Relaxed structures: I41/amd Sn(110) on Fm-3m HgPo(110)

4 cells of Sn(110) on 2 of HgPo(110), with [1-1-1] along [1-10]; the film is strained by +4.8% and −0.6% in the plane and −1.2% along its normal. The learned potential PET-MAD placed the film on the substrate, for up to three pairs of terminations. DFT then relaxed up to 6 Å on each side of the interface, with the rest of the substrate held and the rest of the film rigid, and the same atoms of each slab alone.

The interface (Hg12Po12Sn24), relaxed in r2SCAN+rVV10:
48
Lattice="4.3998 0 0 0 12.4446 0 0 0 38.4" pbc="T T F"
Po 2.174 0.005 7.45
Hg 2.176 3.121 7.51
Po 2.174 6.227 7.45
Hg 2.176 9.343 7.51
Hg 4.384 0.002 9.537
Hg 4.384 6.224 9.537
Po 4.384 3.113 9.775
Po 4.384 9.335 9.775
Po 2.211 0 11.848
Po 2.211 6.223 11.848
Hg 2.187 3.112 11.859
Hg 2.187 9.334 11.859
Hg 0.098 0.012 13.9
Hg 4.306 6.221 13.956
Po 0.102 9.337 14.053
Po 0.122 3.123 14.192
Hg 2.286 9.363 16.101
Hg 2.213 3.033 16.288
Po 1.965 6.319 16.334
Po 3.086 12.314 16.527
Hg 3.983 6.596 18.389
Hg 0.872 0.266 18.596
Po 4.005 3.308 18.805
Po 1.8 9.475 19.142
Sn 2.827 1.063 20.66
Sn 1.825 4.312 20.872
Sn 0.754 7.132 20.877
Sn 3.958 10.698 20.921
Sn 0.648 1.885 22.666
Sn 2.955 8.076 22.704
Sn 3.885 4.734 23.067
Sn 1.67 10.966 23.131
Sn 1.529 6.049 24.802
Sn 3.724 12.289 24.845
Sn 2.581 2.673 24.87
Sn 0.388 8.896 24.93
Sn 0.391 2.946 26.944
Sn 3.691 6.057 26.944
Sn 2.591 9.168 26.944
Sn 1.491 12.279 26.944
Sn 3.147 1.386 28.996
Sn 2.047 4.497 28.996
Sn 0.948 7.609 28.996
Sn 4.247 10.72 28.996
Sn 0.947 1.393 30.977
Sn 4.247 4.504 30.977
Sn 3.147 7.615 30.977
Sn 2.047 10.726 30.977

The strained slab of I41/amd Sn(110) alone (Sn24), relaxed in r2SCAN+rVV10:
24
Lattice="4.3998 0 0 0 12.4446 0 0 0 24" pbc="T T F"
Sn 2.955 0.712 6.968
Sn 1.855 3.831 6.964
Sn 0.756 6.935 6.969
Sn 4.055 10.053 6.966
Sn 0.706 1.57 8.832
Sn 4.004 4.676 8.837
Sn 2.906 7.792 8.833
Sn 1.805 10.898 8.838
Sn 2.634 2.667 10.948
Sn 1.535 5.784 10.946
Sn 0.434 8.889 10.948
Sn 3.735 12.007 10.946
Sn 0.418 3.058 13.002
Sn 3.718 6.169 13.002
Sn 2.618 9.28 13.002
Sn 1.518 12.391 13.002
Sn 3.175 1.498 15.054
Sn 2.075 4.609 15.054
Sn 0.975 7.72 15.054
Sn 4.274 10.832 15.054
Sn 0.974 1.505 17.035
Sn 4.274 4.616 17.035
Sn 3.174 7.727 17.035
Sn 2.074 10.838 17.035
